Relaxed structures: P6/mmm SrAg5(11-21) on P63/mmc Ru(0001)

2 cells of SrAg5(11-21) on 17 of Ru(0001), with [1-213] along [5-4-10]; the film is strained by +4.3% and −2.9% in the plane and −0.1% along its normal. The learned potential PET-MAD placed the film on the substrate, for up to three pairs of terminations. DFT then relaxed up to 6 Å on each side of the interface, with the rest of the substrate held and the rest of the film rigid, and the same atoms of each slab alone.

The interface (50 Ag, 102 Ru and 10 Sr atoms), relaxed in r2SCAN+rVV10:
162
Lattice="-1.3496 7.0126 0 -14.8454 -2.3375 0 0 0 35.84" pbc="T T F"
Ru -14.845 -0.78 6.607
Ru -12.145 -0.78 6.607
Ru -9.446 -0.78 6.607
Ru -6.747 -0.78 6.607
Ru -13.495 1.557 6.607
Ru -10.796 1.557 6.607
Ru -8.097 1.557 6.607
Ru -5.397 1.557 6.607
Ru -2.698 1.557 6.607
Ru -14.844 3.895 6.607
Ru -12.145 3.895 6.607
Ru -9.446 3.895 6.607
Ru -6.747 3.895 6.607
Ru -4.048 3.895 6.607
Ru -1.349 3.895 6.607
Ru -5.397 6.232 6.607
Ru -2.698 6.232 6.607
Ru -13.496 -1.558 8.66
Ru -10.796 -1.558 8.66
Ru -14.845 0.78 8.66
Ru -12.146 0.78 8.66
Ru -9.447 0.779 8.66
Ru -6.748 0.78 8.66
Ru -4.049 0.78 8.66
Ru -1.349 0.78 8.66
Ru -13.496 3.117 8.66
Ru -10.796 3.117 8.66
Ru -8.097 3.117 8.66
Ru -5.398 3.117 8.66
Ru -2.699 3.117 8.66
Ru -9.447 5.455 8.66
Ru -6.748 5.455 8.66
Ru -4.049 5.455 8.66
Ru -1.349 5.455 8.66
Ru -14.846 -0.78 10.811
Ru -12.147 -0.78 10.811
Ru -9.448 -0.78 10.811
Ru -6.749 -0.78 10.811
Ru -13.497 1.557 10.811
Ru -10.797 1.557 10.811
Ru -8.098 1.557 10.811
Ru -5.399 1.557 10.811
Ru -2.7 1.557 10.811
Ru -14.846 3.895 10.811
Ru -12.147 3.895 10.811
Ru -9.448 3.895 10.811
Ru -6.749 3.895 10.811
Ru -4.049 3.895 10.811
Ru -1.35 3.895 10.811
Ru -5.399 6.232 10.811
Ru -2.7 6.232 10.811
Ru -4.047 0.786 12.947
Ru -6.753 5.454 12.949
Ru -4.045 5.454 12.941
Ru -13.492 -1.562 12.969
Ru -10.794 -1.566 12.966
Ru -14.844 0.775 12.96
Ru -12.145 0.777 12.97
Ru -9.442 0.775 12.969
Ru -6.748 0.776 12.96
Ru -1.342 0.786 12.952
Ru -13.493 3.115 12.965
Ru -10.795 3.114 12.965
Ru -8.095 3.11 12.964
Ru -5.401 3.111 12.95
Ru -2.682 3.116 12.951
Ru -9.444 5.449 12.965
Ru -1.332 5.446 12.956
Ru -4.037 3.885 15.044
Ru -5.406 6.242 15.04
Ru -14.842 -0.781 15.099
Ru -12.15 -0.789 15.089
Ru -9.436 -0.794 15.096
Ru -6.75 -0.781 15.092
Ru -10.793 1.548 15.086
Ru -8.084 1.549 15.105
Ru -5.403 1.548 15.08
Ru -13.501 1.554 15.092
Ru -2.709 1.555 15.075
Ru -14.837 3.903 15.111
Ru -12.146 3.889 15.108
Ru -9.443 3.887 15.09
Ru -6.734 3.903 15.073
Ru -1.343 3.893 15.096
Ru -2.684 6.234 15.053
Ru -4.062 5.459 17.026
Ru -10.8 -1.527 17.137
Ru -14.83 0.754 17.143
Ru -12.152 0.771 17.129
Ru -4.067 0.757 17.126
Ru -1.407 0.751 17.109
Ru -10.771 3.091 17.123
Ru -5.376 3.128 17.105
Ru -2.747 3.117 17.124
Ru -8.052 3.157 17.128
Ru -6.728 5.463 17.119
Ru -1.393 5.465 17.135
Ru -13.499 -1.557 17.187
Ru -9.448 0.756 17.154
Ru -6.748 0.768 17.169
Ru -13.487 3.104 17.163
Ru -9.437 5.425 17.152
Ag -9.162 2.376 19.438
Ag -1.459 3.816 19.422
Ag -14.904 3.805 19.533
Ag -8.073 -0.135 19.587
Ag -10.904 0.283 19.552
Ag -0.476 1.222 19.593
Ag -13.488 1.368 19.573
Ag -3.364 1.779 19.594
Ag -6.245 2.367 19.563
Ag -7.736 4.715 19.578
Sr -11.59 4.153 19.92
Sr -4.181 5.289 19.87
Ag -5.454 0.084 20.837
Ag -12.911 -0.978 21.068
Ag -11.953 1.483 21.999
Ag -4.628 2.568 22.006
Ag -8.991 5.449 22.01
Ag -1.589 6.611 21.953
Ag -10.243 -0.609 22.129
Ag -2.858 0.522 22.098
Ag -13.809 3.483 22.122
Ag -6.371 4.66 22.104
Sr -8.082 1.856 22.278
Sr -0.709 3.034 22.279
Ag -11.095 3.869 23.305
Ag -3.67 5.017 23.27
Sr -12.492 -1.326 24.471
Ag -8.78 -0.742 24.473
Sr -5.07 -0.157 24.471
Ag -1.358 0.427 24.473
Ag -10.476 1.401 24.471
Ag -13.165 2.179 24.473
Ag -3.053 2.57 24.471
Ag -15.858 2.958 24.471
Ag -5.743 3.348 24.473
Ag -8.435 4.127 24.471
Ag -15.299 0.537 25.669
Ag -7.876 1.705 25.669
Ag -14.686 -1.899 26.813
Ag -7.264 -0.73 26.813
Ag -12.672 0.804 26.844
Ag -5.249 1.973 26.844
Sr -10.68 3.551 26.838
Sr -3.258 4.72 26.838
Ag -9.965 0.035 26.881
Ag -2.542 1.204 26.881
Ag -14.368 2.95 26.871
Ag -6.945 4.119 26.871
Ag -12.119 -1.599 28.058
Ag -4.697 -0.43 28.058
Sr -15.021 0.304 29.133
Sr -7.598 1.473 29.133
Ag -11.158 0.877 29.221
Ag -3.735 2.046 29.221
Ag -12.834 3.01 29.237
Ag -15.638 3.738 29.199
Ag -5.412 4.179 29.237
Ag -8.216 4.906 29.199
Ag -9.542 -1.46 29.257
Ag -2.12 -0.292 29.257

The strained slab of P6/mmm SrAg5(11-21) alone (50 Ag and 10 Sr atoms), relaxed in r2SCAN+rVV10:
60
Lattice="-1.3496 7.0126 0 -14.8454 -2.3375 0 0 0 24" pbc="T T F"
Ag -8.677 2.342 6.774
Ag -1.252 3.509 6.777
Ag -8.01 -0.155 7.623
Ag -10.679 0.66 7.65
Ag -0.596 1.009 7.629
Ag -13.409 1.361 7.571
Ag -3.26 1.831 7.647
Ag -5.99 2.525 7.571
Sr -11.364 4.09 7.615
Sr -3.945 5.253 7.618
Ag -15.083 3.527 7.655
Ag -7.659 4.695 7.655
Ag -12.806 -1.042 8.792
Ag -5.381 0.125 8.795
Ag -10.228 -0.748 10.022
Ag -2.801 0.425 10.02
Ag -11.956 1.39 10.01
Sr -8.202 2.01 9.97
Ag -4.534 2.559 10.009
Sr -0.776 3.182 9.97
Ag -13.602 3.568 10.036
Ag -6.185 4.734 10.039
Ag -8.87 5.535 10.025
Ag -1.444 6.703 10.028
Ag -10.996 3.832 11.21
Ag -3.575 5.001 11.21
Sr -12.457 -1.323 12.405
Ag -8.745 -0.739 12.407
Sr -5.034 -0.154 12.405
Ag -1.322 0.43 12.407
Ag -10.44 1.404 12.405
Ag -13.13 2.182 12.407
Ag -3.018 2.573 12.405
Ag -15.823 2.961 12.405
Ag -5.707 3.351 12.407
Ag -8.4 4.13 12.405
Ag -15.263 0.54 13.602
Ag -7.841 1.709 13.602
Ag -14.651 -1.896 14.747
Ag -7.228 -0.727 14.747
Ag -9.929 0.038 14.815
Ag -12.636 0.807 14.778
Ag -2.507 1.207 14.815
Ag -5.214 1.976 14.778
Ag -14.332 2.953 14.805
Sr -10.645 3.554 14.771
Ag -6.91 4.122 14.805
Sr -3.222 4.723 14.771
Ag -12.084 -1.596 15.992
Ag -4.661 -0.427 15.992
Sr -14.985 0.308 17.067
Sr -7.563 1.476 17.067
Ag -15.603 3.741 17.133
Ag -8.18 4.91 17.133
Ag -9.507 -1.457 17.191
Ag -2.084 -0.289 17.191
Ag -11.122 0.88 17.155
Ag -3.7 2.049 17.155
Ag -12.799 3.013 17.171
Ag -5.376 4.182 17.171

The interface (50 Ag, 102 Ru and 10 Sr atoms), relaxed in r2SCAN+rVV10:
162
Lattice="-1.3496 7.0126 0 -14.8454 -2.3375 0 0 0 38.4" pbc="T T F"
Ru -14.845 -0.78 7.566
Ru -12.145 -0.78 7.566
Ru -9.446 -0.78 7.566
Ru -6.747 -0.78 7.566
Ru -13.495 1.557 7.566
Ru -10.796 1.557 7.566
Ru -8.097 1.557 7.566
Ru -5.397 1.557 7.566
Ru -2.698 1.557 7.566
Ru -14.844 3.895 7.566
Ru -12.145 3.895 7.566
Ru -9.446 3.895 7.566
Ru -6.747 3.895 7.566
Ru -4.048 3.895 7.566
Ru -1.349 3.895 7.566
Ru -5.397 6.232 7.566
Ru -2.698 6.232 7.566
Ru -13.496 -1.558 9.618
Ru -10.796 -1.558 9.618
Ru -14.845 0.78 9.618
Ru -12.146 0.78 9.618
Ru -9.447 0.779 9.618
Ru -6.748 0.78 9.618
Ru -4.049 0.78 9.618
Ru -1.349 0.78 9.618
Ru -13.496 3.117 9.618
Ru -10.796 3.117 9.618
Ru -8.097 3.117 9.618
Ru -5.398 3.117 9.618
Ru -2.699 3.117 9.618
Ru -9.447 5.455 9.618
Ru -6.748 5.455 9.618
Ru -4.049 5.455 9.618
Ru -1.349 5.455 9.618
Ru -14.846 -0.78 11.77
Ru -12.147 -0.78 11.77
Ru -9.448 -0.78 11.77
Ru -6.749 -0.78 11.77
Ru -13.497 1.557 11.77
Ru -10.797 1.557 11.77
Ru -8.098 1.557 11.77
Ru -5.399 1.557 11.77
Ru -2.7 1.557 11.77
Ru -14.846 3.895 11.77
Ru -12.147 3.895 11.77
Ru -9.448 3.895 11.77
Ru -6.749 3.895 11.77
Ru -4.049 3.895 11.77
Ru -1.35 3.895 11.77
Ru -5.399 6.232 11.77
Ru -2.7 6.232 11.77
Ru -13.496 -1.553 13.912
Ru -10.791 -1.552 13.909
Ru -14.855 0.776 13.914
Ru -12.136 0.777 13.905
Ru -9.442 0.776 13.914
Ru -6.75 0.781 13.922
Ru -4.043 0.777 13.925
Ru -1.351 0.775 13.927
Ru -13.5 3.119 13.906
Ru -10.785 3.114 13.908
Ru -8.093 3.117 13.922
Ru -5.394 3.117 13.92
Ru -2.697 3.111 13.924
Ru -6.747 5.448 13.921
Ru -4.045 5.446 13.927
Ru -1.356 5.447 13.92
Ru -9.448 5.455 13.921
Ru -14.847 -0.787 16.046
Ru -12.151 -0.777 16.029
Ru -6.755 -0.786 16.035
Ru -13.485 1.55 16.006
Ru -5.399 1.548 16.036
Ru -10.793 1.558 16.024
Ru -8.11 1.563 16.048
Ru -14.864 3.903 16.014
Ru -12.136 3.897 16.009
Ru -5.391 6.224 16.044
Ru -9.452 -0.771 16.059
Ru -2.688 1.552 16.053
Ru -9.445 3.907 16.053
Ru -6.745 3.894 16.065
Ru -4.041 3.883 16.067
Ru -1.357 3.887 16.064
Ru -2.7 6.227 16.063
Ru -13.518 3.117 17.988
Ru -13.512 -1.591 18.102
Ru -10.858 -1.579 18.068
Ru -14.808 0.794 18.062
Ru -12.147 0.815 18.078
Ru -9.469 0.79 18.104
Ru -6.758 0.765 18.079
Ru -4.041 0.765 18.089
Ru -1.344 0.782 18.131
Ru -10.836 3.098 18.073
Ru -8.119 3.141 18.116
Ru -5.381 3.067 18.081
Ru -2.691 3.111 18.143
Ru -4.054 5.429 18.113
Ru -9.451 5.464 18.12
Ru -6.773 5.489 18.079
Ru -1.327 5.465 18.114
Ag -9.877 -0.844 20.439
Ag -9.662 3.848 20.449
Ag -12.679 -0.375 20.48
Ag -2.712 0.089 20.488
Ag -5.386 0.864 20.469
Ag -8.139 1.559 20.456
Ag -0.83 2.542 20.527
Ag -2.637 4.626 20.489
Ag -16.009 4.65 20.689
Sr -13.086 2.96 20.783
Sr -6.022 4.261 20.802
Ag -7.429 -0.784 21.753
Ag -15.743 2.664 22.74
Ag -14.09 0.448 22.817
Ag -11.034 4.633 22.837
Ag -12.448 -1.714 22.861
Ag -4.855 -0.385 22.89
Sr -10.307 1.005 22.927
Ag -6.65 1.672 22.863
Sr -2.897 2.231 22.893
Ag -8.419 3.742 22.916
Ag -3.566 5.734 22.87
Ag -13.181 2.925 24.124
Ag -5.782 4.127 24.131
Sr -14.605 -2.234 25.258
Ag -10.894 -1.65 25.259
Sr -7.183 -1.065 25.258
Ag -3.471 -0.481 25.259
Ag -12.589 0.493 25.257
Ag -15.278 1.271 25.259
Ag -5.166 1.661 25.257
Ag -7.856 2.439 25.259
Ag -10.548 3.219 25.257
Ag -3.126 4.388 25.257
Ag -9.986 0.796 26.45
Ag -2.564 1.965 26.45
Ag -12.112 -0.875 27.635
Ag -14.805 -0.097 27.633
Ag -4.689 0.294 27.635
Ag -7.383 1.072 27.633
Sr -12.797 2.643 27.634
Ag -9.049 3.239 27.648
Sr -5.374 3.812 27.634
Ag -1.626 4.407 27.648
Ag -10.76 5.375 27.633
Ag -3.338 6.544 27.633
Ag -15.609 4.512 28.872
Ag -8.186 5.68 28.872
Ag -13.313 -0.075 30.026
Sr -9.644 0.554 29.989
Ag -5.891 1.094 30.026
Sr -2.221 1.723 29.989
Ag -10.298 3.976 30.028
Ag -12.965 4.788 30.015
Ag -2.875 5.145 30.028
Ag -5.543 5.957 30.015
Ag -14.986 2.092 30.056
Ag -7.563 3.261 30.056
Ag -12.304 2.291 30.862
Ag -4.881 3.46 30.862

The strained slab of P6/mmm SrAg5(11-21) alone (50 Ag and 10 Sr atoms), relaxed in r2SCAN+rVV10:
60
Lattice="-1.3496 7.0126 0 -14.8454 -2.3375 0 0 0 24" pbc="T T F"
Ag -10.109 -0.925 6.77
Ag -2.681 0.246 6.766
Ag -8.17 1.608 6.801
Ag -0.75 2.774 6.801
Ag -12.795 -0.299 6.875
Ag -5.369 0.87 6.876
Sr -13.406 3.149 6.89
Ag -9.843 3.758 6.854
Sr -5.983 4.321 6.889
Ag -2.418 4.928 6.854
Ag -7.548 -0.783 8.023
Ag -0.124 0.385 8.025
Ag -12.405 -1.665 9.243
Ag -4.986 -0.499 9.245
Ag -14.073 0.507 9.191
Sr -10.349 1.071 9.212
Ag -6.65 1.676 9.191
Sr -2.929 2.238 9.211
Ag -15.774 2.643 9.22
Ag -8.348 3.814 9.219
Ag -11.052 4.598 9.184
Ag -3.631 5.767 9.182
Ag -13.139 2.919 10.402
Ag -5.715 4.087 10.402
Sr -14.605 -2.228 11.602
Ag -10.893 -1.644 11.604
Sr -7.182 -1.059 11.602
Ag -3.471 -0.475 11.604
Ag -12.589 0.499 11.601
Ag -15.278 1.277 11.604
Ag -5.166 1.668 11.601
Ag -7.855 2.446 11.604
Ag -10.548 3.225 11.602
Ag -3.126 4.394 11.602
Ag -9.986 0.803 12.794
Ag -2.563 1.971 12.794
Ag -12.112 -0.869 13.98
Ag -14.805 -0.09 13.977
Ag -4.689 0.3 13.98
Ag -7.382 1.079 13.977
Sr -12.797 2.649 13.978
Ag -9.049 3.245 13.992
Sr -5.374 3.818 13.978
Ag -1.626 4.414 13.992
Ag -10.76 5.382 13.978
Ag -3.337 6.55 13.978
Ag -15.608 4.518 15.217
Ag -8.186 5.687 15.217
Sr -9.643 0.56 16.334
Sr -2.221 1.729 16.334
Ag -13.313 -0.069 16.371
Ag -5.89 1.1 16.371
Ag -14.985 2.099 16.401
Ag -7.563 3.268 16.401
Ag -10.297 3.982 16.372
Ag -12.965 4.794 16.359
Ag -2.875 5.151 16.372
Ag -5.542 5.963 16.359
Ag -12.303 2.297 17.207
Ag -4.881 3.466 17.207
